Relaxed structures from a DFT study of interstitial N in BN (F-43m)

They can include metastable forms and reference structures, such as a clean host or a free molecule. Learned potentials proposed many of the starting structures, and made any amorphous part.

A periodic cell (B128N129, charge +1, net moment 2 μB), relaxed in r2SCAN:
257
Lattice="-7.2192 7.2192 7.2192 7.2192 -7.2192 7.2192 7.2192 7.2192 -7.2192" pbc="T T T"
N 6.317 6.308 -4.517
N 4.515 8.12 -4.515
B 5.41 5.412 -3.612
B 3.613 7.216 -3.615
N 4.483 2.704 -2.687
N 6.317 4.506 -2.715
N 4.516 6.312 -2.711
N 8.125 6.307 -2.717
N 2.719 8.12 -2.711
N 2.704 11.725 -2.698
B 3.593 1.802 -1.79
B 7.213 1.804 -1.803
B 10.832 1.809 -1.802
B 1.801 3.61 -1.797
B 5.409 3.605 -1.802
B 9.027 3.611 -1.803
B 3.614 5.409 -1.808
B 7.223 5.407 -1.809
B 1.818 7.217 -1.806
B 5.432 7.209 -1.814
B 3.664 9.014 -1.844
B 1.809 10.814 -1.807
N 2.795 9.921 -0.956
N 0.9 0.898 -0.896
N 4.507 0.901 -0.898
N 8.119 0.908 -0.906
N 11.726 0.906 -0.903
N 2.7 2.706 -0.894
N 6.314 2.706 -0.904
N 9.926 2.709 -0.904
N 0.903 4.516 -0.896
N 4.515 4.508 -0.903
N 8.122 4.506 -0.906
N 2.719 6.313 -0.903
N 6.327 6.307 -0.908
N 4.542 8.109 -0.914
N 0.921 8.152 -0.872
N 0.881 11.701 -0.872
B 2.026 8.939 -0.084
B 3.613 0.002 0.005
B 7.221 0.007 0
B 10.812 0.014 -0.002
B 14.433 0.001 -0.001
B 1.801 1.804 0.005
B 5.413 1.806 0.002
B 9.021 1.809 0
B 0.001 3.61 0.005
B 3.609 3.608 0.001
B 7.22 3.605 0
B 10.828 3.609 0.002
B 1.808 5.413 -0.001
B 5.429 5.4 -0.002
B 9.02 5.408 0
B -0.007 7.217 0.015
B 3.664 7.179 -0.009
B 7.225 7.212 -0.003
N 4.539 -0.883 0.906
N 8.12 -0.895 0.903
N 11.702 -0.883 0.9
N 2.707 0.9 0.905
N 6.322 0.911 0.904
N 9.919 0.911 0.902
N 13.534 0.9 0.902
N 0.901 2.707 0.903
N 4.511 2.707 0.903
N 8.12 2.707 0.903
N -0.905 4.515 0.905
N 2.707 4.515 0.902
N 6.322 4.504 0.902
N 9.919 4.504 0.904
N 0.901 6.323 0.903
N 4.539 6.297 0.9
N 8.12 6.31 0.903
N 2.795 8.067 0.898
N 0.281 9.926 0.903
N 1.522 9.926 0.903
N 0.901 13.53 0.903
B 3.664 -1.765 1.815
B 7.225 -1.797 1.809
B 10.807 -1.795 1.805
B 1.808 0.001 1.807
B 5.429 0.014 1.808
B 9.02 0.007 1.806
B 12.628 0.002 1.801
B 0.001 1.804 1.801
B 3.609 1.806 1.805
B 7.22 1.809 1.806
B 10.828 1.806 1.804
B 1.801 3.61 1.801
B 5.413 3.609 1.804
B 9.021 3.605 1.806
B -0.006 5.413 1.807
B 3.613 5.412 1.801
B 7.221 5.408 1.806
B 1.809 7.217 1.791
B 5.434 7.209 1.805
B 3.675 9.01 1.82
B -0.007 12.636 1.791
B -0.223 8.939 1.89
B 2.026 10.914 1.89
N 4.542 -2.695 2.72
N 8.122 -2.702 2.713
N 11.702 -2.701 2.715
N 2.719 -0.898 2.709
N 6.327 -0.892 2.714
N 9.919 -0.897 2.709
N 0.903 0.898 2.702
N 4.515 0.906 2.709
N 8.122 0.908 2.712
N -0.897 2.706 2.7
N 2.7 2.708 2.7
N 6.314 2.709 2.71
N 9.926 2.706 2.71
N 0.9 4.516 2.702
N 4.507 4.513 2.704
N 8.119 4.506 2.712
N -0.916 6.313 2.709
N 2.704 6.325 2.702
N 6.322 6.312 2.709
N 4.539 8.115 2.715
N 0.881 8.152 2.678
N 0.921 11.701 2.678
N -0.993 9.921 2.762
N 2.795 9.932 2.762
B 7.225 -3.606 3.618
B 10.807 -3.61 3.62
B 1.818 -1.803 3.612
B 5.432 -1.795 3.62
B 9.022 -1.8 3.615
B 0.004 -0.005 3.603
B 3.613 0.006 3.614
B 7.223 0.008 3.615
B -1.79 1.802 3.596
B 1.801 1.804 3.603
B 5.409 1.809 3.608
B 9.027 1.804 3.609
B -3.606 3.605 3.608
B 0.002 3.61 3.603
B 3.593 3.612 3.596
B 7.213 3.611 3.609
B -1.811 5.409 3.614
B 1.799 5.42 3.603
B 5.408 5.418 3.604
B 9.018 5.407 3.615
B -0.015 7.217 3.612
B 3.611 7.222 3.608
B 7.219 7.215 3.615
B 1.809 9.038 3.613
B -0.007 10.814 3.613
B 3.664 -3.6 3.65
B -1.862 9.014 3.65
N 4.538 -4.509 4.532
N 8.12 -4.512 4.52
N 2.719 -2.706 4.517
N 6.327 -2.701 4.523
N 9.919 -2.706 4.518
N 4.516 -0.898 4.517
N 8.125 -0.892 4.523
N -0.892 0.896 4.503
N 2.7 0.901 4.507
N 6.317 0.908 4.521
N -2.681 2.705 4.493
N 0.901 2.707 4.506
N 4.483 2.71 4.493
N 8.12 2.707 4.519
N -0.897 4.513 4.507
N 2.695 4.519 4.503
N 6.303 4.513 4.509
N -2.714 6.312 4.517
N 0.897 6.327 4.503
N 4.505 6.321 4.508
N 8.116 6.307 4.523
N -0.916 8.12 4.517
N 2.704 8.127 4.504
N 0.901 9.926 4.506
B 7.221 -5.415 5.422
B 5.429 -3.607 5.429
B 3.613 -1.801 5.421
B 7.223 -1.8 5.423
B 1.803 -0.005 5.411
B 5.41 0.003 5.418
B 0.006 1.801 5.408
B 3.588 1.805 5.405
B 7.212 1.819 5.413
B -1.785 3.609 5.405
B 1.797 3.613 5.408
B 5.358 3.619 5.375
B -3.608 5.412 5.418
B 0 5.419 5.41
B 3.59 5.424 5.405
B 7.204 5.416 5.413
B -5.421 7.214 5.423
B -1.811 7.216 5.421
B 1.799 7.227 5.41
B 5.408 7.225 5.411
N 6.322 -4.511 6.326
N 4.515 -2.706 6.321
N 2.7 -0.908 6.316
N 6.317 -0.894 6.323
N 0.902 0.897 6.312
N 4.483 0.896 6.311
N -0.892 2.706 6.312
N 2.694 2.709 6.312
N 6.226 2.712 6.263
N -2.681 4.519 6.311
N 0.9 4.517 6.312
N 4.48 4.524 6.305
N -4.515 6.308 6.323
N -0.897 6.322 6.316
N 2.695 6.327 6.311
N 6.303 6.321 6.316
B 6.996 3.694 7.135
B 5.413 -5.413 7.221
B 5.409 -1.807 7.225
B 3.588 -0.01 7.22
B -1.781 1.798 7.213
B 1.797 1.803 7.218
B 5.347 1.79 7.205
B -3.545 3.624 7.205
B 0.005 3.612 7.218
B 3.584 3.616 7.213
B -5.41 5.417 7.234
B -1.785 5.424 7.22
B 1.797 5.422 7.216
B 5.358 5.454 7.21
N 4.511 -4.512 8.122
N 4.483 -0.922 8.125
N 6.226 0.848 8.128
N -0.892 0.897 8.121
N 2.694 0.897 8.124
N -2.679 2.707 8.122
N 0.901 2.707 8.122
N 4.482 2.707 8.122
N -0.892 4.517 8.124
N 2.694 4.517 8.121
N -4.424 4.566 8.128
N 6.226 4.566 8.117
B 5.413 -3.611 9.024
B 3.593 -1.819 9.028
B 1.797 -0.007 9.028
B 5.358 -0.04 9.034
B 0.005 1.803 9.027
B 3.584 1.798 9.031
B -1.781 3.616 9.031
B 1.797 3.612 9.027
B 5.347 3.624 9.039
N 4.507 -2.711 9.929
N 2.695 -0.912 9.934
N 0.9 0.897 9.932
N 4.48 0.89 9.94
N -0.892 2.709 9.932
N 2.694 2.706 9.932
B 3.59 -0.01 10.839
B -1.785 1.805 10.839
B 1.797 1.801 10.837
N -0.897 0.901 11.737
N 2.695 0.896 11.742

A periodic cell (B128N129, net moment 1 μB), relaxed in r2SCAN:
257
Lattice="-7.2192 7.2192 7.2192 7.2192 -7.2192 7.2192 7.2192 7.2192 -7.2192" pbc="T T T"
B 7.214 5.424 -5.421
N 6.307 6.33 -4.525
B 5.406 5.423 -3.627
B 3.605 7.22 -3.604
B 5.408 9.028 -3.607
N 2.706 4.509 -2.706
N 6.306 4.528 -2.742
N 4.509 6.32 -2.71
N 2.715 8.111 -2.673
B 5.388 3.615 -1.855
B 9.036 3.629 -1.868
B 7.217 5.463 -1.867
B 3.613 1.809 -1.807
B 1.806 3.606 -1.8
B 3.61 5.414 -1.805
B 1.806 7.205 -1.781
B 5.412 7.224 -1.808
B 3.617 9.022 -1.784
B 1.808 10.836 -1.781
N 6.275 2.718 -0.996
N 9.965 2.696 -0.996
N 8.119 4.597 -1.019
N 0.901 0.915 -0.891
N 4.527 0.909 -0.9
N 2.713 2.708 -0.901
N 0.901 4.499 -0.891
N 4.515 4.512 -0.912
N 2.711 6.308 -0.892
N 6.317 6.326 -0.917
N 0.9 8.114 -0.888
N 4.517 8.12 -0.894
N 2.711 9.927 -0.889
N 0.901 11.739 -0.888
B 9.036 1.717 -0.223
B 7.204 3.697 -0.223
B -0.005 0.01 0.006
B 3.621 0.01 0.005
B 1.807 1.811 0.004
B 5.439 1.824 -0.003
B 12.621 1.806 -0.002
B -0.005 3.603 0.004
B 3.62 3.609 -0.002
B 10.801 3.591 -0.003
B 1.807 5.404 0.006
B 5.428 5.41 -0.008
B 9.006 5.418 -0.012
B -0.006 7.209 0.007
B 3.617 7.212 0.004
B 1.806 9.02 0.007
B -0.004 10.832 0.007
N 8.12 2.707 0.268
N 0.901 -0.892 0.903
N 4.525 -0.892 0.906
N 8.12 -0.903 0.903
N 11.716 -0.892 0.9
N 2.715 0.91 0.904
N 6.361 0.925 0.923
N 9.879 0.925 0.882
N 13.525 0.91 0.902
N 0.901 2.707 0.903
N 4.53 2.707 0.903
N 11.71 2.707 0.903
N 2.715 4.504 0.902
N 6.361 4.489 0.882
N 9.879 4.489 0.923
N 0.901 6.306 0.903
N 4.525 6.307 0.9
N 2.712 8.115 0.902
N 0.901 9.926 0.903
N 8.12 2.707 1.537
B 3.617 -1.797 1.802
B 7.218 -1.806 1.81
B 10.819 -1.801 1.803
B 1.807 0.01 1.8
B 5.428 0.004 1.814
B 9.006 -0.004 1.818
B 12.619 0.01 1.801
B -0.005 1.811 1.801
B 3.62 1.806 1.808
B 10.801 1.824 1.809
B 1.807 3.603 1.801
B 5.439 3.591 1.809
B -0.005 5.404 1.8
B 3.621 5.404 1.801
B 7.234 5.418 1.818
B 1.808 7.209 1.798
B 5.421 7.215 1.803
B -0.004 9.02 1.799
B 3.615 9.021 1.799
B 1.806 10.832 1.799
B 7.204 1.717 2.029
B 9.036 3.697 2.029
N 8.12 -2.708 2.712
N 2.711 -0.894 2.698
N 6.317 -0.911 2.723
N 9.922 -0.902 2.711
N 0.901 0.915 2.696
N 4.515 0.902 2.718
N 11.713 0.909 2.706
N -0.912 2.708 2.706
N 2.713 2.706 2.706
N -2.713 4.512 2.718
N 0.901 4.499 2.696
N 4.527 4.506 2.706
N -0.909 6.308 2.698
N 2.714 6.304 2.695
N 6.319 6.316 2.711
N 0.901 8.114 2.694
N 4.519 8.117 2.697
N -0.909 9.927 2.694
N 2.711 9.926 2.694
N 0.9 11.739 2.694
N 8.119 0.818 2.824
N 6.275 2.696 2.801
N 9.965 2.718 2.801
N 8.121 4.597 2.824
B 7.218 -3.611 3.613
B 1.806 -1.791 3.586
B 5.412 -1.809 3.614
B 9.021 -1.811 3.62
B -0.003 0.019 3.589
B 3.61 0 3.611
B 1.806 1.808 3.606
B -0.004 3.606 3.606
B 3.613 3.605 3.612
B -1.808 5.414 3.611
B 1.805 5.396 3.589
B 5.416 5.414 3.615
B -3.61 7.224 3.614
B -0.004 7.205 3.586
B 3.615 7.21 3.592
B -1.815 9.022 3.589
B 1.808 9.017 3.587
B -0.006 10.836 3.587
B 7.217 -0.049 3.673
B 5.388 1.799 3.66
B 9.036 1.785 3.674
B -3.586 3.616 3.66
B 7.205 3.629 3.674
N 8.12 -4.512 4.516
N 2.715 -2.697 4.479
N 6.313 -2.713 4.519
N 0.9 -0.871 4.473
N 4.509 -0.905 4.516
N -0.907 0.908 4.506
N 2.706 0.905 4.512
N 6.306 0.887 4.548
N -2.693 2.709 4.54
N 0.901 2.707 4.509
N 4.495 2.705 4.54
N 8.12 2.707 4.546
N -4.504 4.528 4.548
N -0.904 4.509 4.512
N 2.709 4.506 4.506
N 6.307 4.523 4.546
N -2.707 6.32 4.516
N 0.902 6.285 4.473
N 4.513 6.314 4.509
N -4.511 8.127 4.519
N -0.913 8.111 4.479
N 2.715 8.106 4.477
N -2.724 9.928 4.485
N 0.901 9.926 4.479
N 8.119 -0.934 4.552
B 7.216 -5.411 5.419
B 5.408 -3.614 5.412
B 3.605 -1.805 5.41
B 7.216 -1.824 5.435
B 1.802 0.006 5.405
B 5.406 -0.009 5.432
B -0.001 1.806 5.412
B 3.598 1.804 5.428
B 7.213 1.798 5.438
B -1.796 3.61 5.428
B 1.803 3.608 5.412
B 5.404 3.612 5.436
B -3.604 5.423 5.432
B 0 5.408 5.405
B 3.609 5.41 5.411
B 7.215 5.429 5.439
B -5.414 7.238 5.435
B -1.803 7.22 5.41
B 1.804 7.17 5.352
B 5.411 7.22 5.414
B -0.014 9.005 5.351
B 3.634 9.018 5.365
N 0.902 8.037 6.2
N 6.308 -4.513 6.319
N 4.494 -2.714 6.319
N 2.703 -0.903 6.314
N 6.307 -0.915 6.33
N 0.9 0.903 6.313
N 4.502 0.898 6.328
N -0.896 2.708 6.322
N 2.698 2.707 6.322
N 6.311 2.706 6.331
N -2.7 4.517 6.328
N 0.901 4.512 6.313
N 4.504 4.514 6.325
N -4.505 6.33 6.33
N -0.901 6.317 6.314
N 2.704 6.308 6.302
N 6.31 6.326 6.327
N 4.506 8.121 6.307
B 5.4 -1.815 7.224
B -0.001 0.001 7.215
B 3.6 -0.004 7.222
B -1.799 1.804 7.223
B 1.799 1.804 7.22
B 5.406 1.801 7.226
B -3.604 3.613 7.226
B 0.003 3.61 7.22
B 3.601 3.611 7.223
B -5.412 5.424 7.226
B -1.798 5.419 7.222
B 1.803 5.413 7.215
B 5.404 5.422 7.223
B 0.015 7.215 7.207
B 3.593 7.223 7.211
N 6.306 -2.715 8.123
N 0.901 -0.902 8.122
N 4.496 -0.912 8.125
N -0.898 0.901 8.121
N 2.7 0.901 8.123
N 6.31 0.896 8.123
N -2.702 2.707 8.122
N 0.901 2.707 8.122
N 4.504 2.707 8.122
N -4.508 4.518 8.123
N -0.898 4.514 8.123
N 2.7 4.514 8.121
N 6.31 4.518 8.121
B 5.401 -3.611 9.027
B 3.593 -1.809 9.033
B 1.803 0.001 9.029
B 5.404 -0.008 9.021
B 0.003 1.804 9.024
B 3.601 1.804 9.021
B -1.799 3.611 9.021
B 1.799 3.61 9.024
B 5.406 3.613 9.018
N 2.704 -0.893 9.942
N 0.901 0.903 9.931
N 4.504 0.901 9.919
N -0.896 2.707 9.922
N 2.698 2.708 9.922
N -2.702 4.514 9.919
N 4.502 4.517 9.916
B 0 0.006 10.839
B -1.796 1.804 10.817
B 1.803 1.806 10.832
B -3.602 3.612 10.808
B 3.598 3.61 10.817
B 1.804 -1.756 10.892
N -0.904 0.905 11.732
N -2.693 2.705 11.704
N 0.902 -0.871 11.771

A periodic cell (B128N129, charge -1), relaxed in r2SCAN:
257
Lattice="-7.2192 7.2192 7.2192 7.2192 -7.2192 7.2192 7.2192 7.2192 -7.2192" pbc="T T T"
B 7.194 5.637 -5.437
N 4.523 4.512 -4.511
N 8.121 5.166 -4.511
N 6.243 6.437 -4.518
B 5.437 5.426 -3.63
B 3.609 7.227 -3.61
N 6.351 4.494 -2.742
N 9.89 4.53 -2.742
N 4.518 6.321 -2.71
B 3.61 1.805 -1.806
B 5.432 3.606 -1.823
B 9.002 3.598 -1.828
B 3.62 5.413 -1.815
B 7.239 5.426 -1.828
B 5.415 7.226 -1.806
B 3.606 9.025 -1.802
B 1.801 10.827 -1.793
N 4.51 0.901 -0.901
N 11.73 0.904 -0.902
N 2.711 2.719 -0.911
N 6.318 2.695 -0.9
N 9.922 2.703 -0.909
N 4.524 4.511 -0.915
N 8.121 4.512 -0.914
N 2.712 6.304 -0.913
N 6.319 6.321 -0.909
N 4.511 8.12 -0.902
N 2.704 9.914 -0.903
N 0.901 11.731 -0.89
B 3.607 0.007 0.002
B 10.83 -0.001 0.003
B 1.808 1.828 -0.012
B 5.416 1.805 -0.001
B 9.021 1.797 0
B 3.619 3.616 -0.01
B 7.221 3.607 -0.01
B 10.817 3.611 -0.011
B 1.807 5.409 -0.008
B 5.424 5.413 -0.011
B 9.02 5.417 -0.01
B 3.615 7.202 -0.006
B 1.802 8.965 -0.035
B 5.411 9.025 0.003
B 0.02 10.818 0.025
B 3.59 10.826 0.019
B 1.782 12.645 0.025
N 0.894 -0.782 0.83
N 0.908 9.806 0.83
N 4.503 -0.898 0.907
N 8.121 -0.912 0.915
N 11.728 -0.89 0.906
N 2.718 0.941 0.891
N 6.317 0.9 0.905
N 9.923 0.905 0.905
N 0.902 2.723 0.896
N 4.52 2.719 0.898
N 8.121 2.706 0.899
N 2.713 4.512 0.896
N 6.324 4.512 0.897
N 9.917 4.512 0.897
N 0.901 6.301 0.896
N 4.522 6.304 0.897
N 2.719 8.082 0.89
N 4.513 9.914 0.906
N -0.868 11.749 0.939
N 2.671 11.713 0.939
B 3.585 -1.794 1.827
B 7.215 -1.807 1.811
B 10.839 -1.803 1.808
B 5.412 0.008 1.807
B 9.025 -0.001 1.808
B 1.821 0.059 1.788
B 12.596 0.059 1.807
B -0.006 1.826 1.801
B 3.622 1.828 1.801
B 7.221 1.806 1.804
B 10.812 1.823 1.806
B 1.807 3.616 1.802
B 5.424 3.615 1.801
B 9.017 3.612 1.802
B -0.005 5.408 1.802
B 3.617 5.409 1.802
B 7.224 5.412 1.802
B 1.808 7.198 1.801
B 5.429 7.201 1.806
B -0.018 8.965 1.788
B 3.645 8.965 1.807
B 1.827 10.606 1.782
B -1.782 10.818 1.827
N 4.499 -2.707 2.708
N 8.12 -2.707 2.708
N 6.311 -0.901 2.708
N 9.93 -0.901 2.708
N 2.779 -0.782 2.715
N 0.901 0.939 2.708
N 4.539 0.942 2.708
N 8.12 0.902 2.708
N 11.702 0.942 2.708
N -0.911 2.723 2.708
N 2.713 2.723 2.708
N 6.328 2.717 2.708
N 9.913 2.717 2.708
N 0.901 4.512 2.708
N 4.521 4.512 2.708
N 8.12 4.512 2.708
N -0.911 6.301 2.708
N 2.713 6.302 2.708
N 6.328 6.307 2.708
N 0.901 8.085 2.708
N 4.539 8.082 2.708
N -0.977 9.806 2.715
N 2.779 9.806 2.701
N 0.901 11.077 2.708
B 5.402 -1.803 3.608
B 9.026 -1.807 3.605
B 1.827 -1.582 3.634
B 7.216 -0.001 3.608
B -0.018 0.059 3.627
B 3.645 0.059 3.608
B -1.819 1.828 3.615
B 1.808 1.826 3.615
B 5.429 1.823 3.61
B 9.02 1.806 3.612
B -0.005 3.616 3.614
B 3.617 3.615 3.614
B 7.224 3.612 3.614
B 10.817 3.615 3.615
B -1.815 5.409 3.614
B 1.807 5.408 3.614
B 5.424 5.409 3.615
B 9.017 5.412 3.614
B -0.006 7.198 3.615
B 3.622 7.196 3.615
B -1.842 8.965 3.608
B 1.821 8.965 3.627
B 5.412 9.016 3.609
B -0.025 10.606 3.634
B -3.599 10.827 3.608
B 3.585 10.818 3.589
N 6.309 -2.707 4.505
N 9.932 -2.707 4.505
N 4.513 -0.89 4.51
N 8.12 -0.912 4.501
N -0.916 0.941 4.525
N 2.719 0.942 4.526
N 6.318 0.905 4.511
N 9.924 0.9 4.51
N -2.718 2.719 4.518
N 0.901 2.723 4.52
N 4.522 2.72 4.519
N 8.12 2.706 4.517
N -0.91 4.512 4.519
N 2.713 4.512 4.519
N 6.324 4.512 4.519
N 9.917 4.512 4.519
N -2.72 6.304 4.519
N 0.902 6.302 4.52
N 4.52 6.305 4.518
N -0.916 8.082 4.526
N 2.718 8.083 4.525
N -2.71 9.914 4.51
N 4.503 9.922 4.509
N 0.909 -0.782 4.586
N 0.894 9.806 4.586
B 7.219 -5.397 5.4
B 5.402 -3.608 5.404
B 9.027 -3.604 5.405
B 3.59 -1.802 5.396
B 7.214 -1.81 5.405
B 5.411 -0.001 5.413
B 9.022 -0.018 5.4
B -0.006 1.828 5.428
B 3.615 1.822 5.422
B 7.22 1.797 5.416
B -1.817 3.616 5.426
B 1.807 3.615 5.424
B 5.424 3.611 5.426
B -3.622 5.413 5.426
B -0.005 5.409 5.424
B 3.619 5.408 5.426
B 7.221 5.417 5.426
B -5.417 7.227 5.416
B -1.812 7.202 5.422
B 1.808 7.196 5.428
B 5.416 7.219 5.417
B 3.607 9.017 5.414
B 1.802 0.059 5.451
B 0.001 8.965 5.451
N 8.12 -6.277 6.289
N 6.31 -4.5 6.306
N 4.498 -2.706 6.304
N 8.12 -2.707 6.308
N 2.704 -0.89 6.319
N 6.311 -0.914 6.308
N 0.902 0.942 6.346
N 4.511 0.904 6.318
N 8.121 0.863 6.289
N -0.908 2.719 6.327
N 2.712 2.72 6.329
N 6.319 2.703 6.325
N -2.722 4.511 6.331
N 0.901 4.512 6.327
N 4.524 4.513 6.331
N -4.517 6.321 6.325
N -0.909 6.304 6.329
N 2.711 6.305 6.327
N 6.318 6.329 6.316
N 0.901 8.082 6.346
B 7.22 -7.16 7.184
B 5.407 -5.398 7.214
B 7.214 -3.604 7.211
B 5.402 -1.811 7.209
B 0 0.008 7.219
B 3.606 -0.001 7.218
B 7.213 -0.023 7.207
B 1.803 1.823 7.235
B 5.415 1.798 7.221
B -0.006 3.615 7.23
B 3.62 3.611 7.231
B -1.817 5.413 7.231
B 1.808 5.409 7.23
B 5.432 5.418 7.239
B -0.001 7.201 7.235
N 6.303 -6.277 8.11
N 4.499 -4.5 8.116
N 6.309 -2.707 8.116
N 0.901 -0.901 8.118
N 4.501 -0.914 8.117
N -0.901 0.9 8.124
N 2.705 0.905 8.125
N 6.303 0.864 8.11
N 0.901 2.717 8.135
N 4.518 2.703 8.126
N -0.91 4.512 8.131
N 2.713 4.512 8.131
B 5.404 -3.604 9.021
B 3.598 -1.81 9.02
B 1.801 -0.001 9.023
B 5.4 -0.023 9.02
B -0.003 1.806 9.027
B 3.609 1.797 9.026
B -1.817 3.607 9.027
B 1.807 3.612 9.03
N 4.501 -2.707 9.927
N 2.694 -0.912 9.927
N 0.901 0.902 9.927
N 4.482 0.863 9.927
N -0.908 2.706 9.927
N 2.71 2.706 9.927
B 0.002 -0.001 10.831
B 3.593 -0.018 10.829
B 1.806 1.806 10.827
B -0.004 3.612 10.824
N 0.901 -0.901 11.736
N -0.902 0.905 11.73
N 2.704 0.9 11.73
N 0.902 2.717 11.72
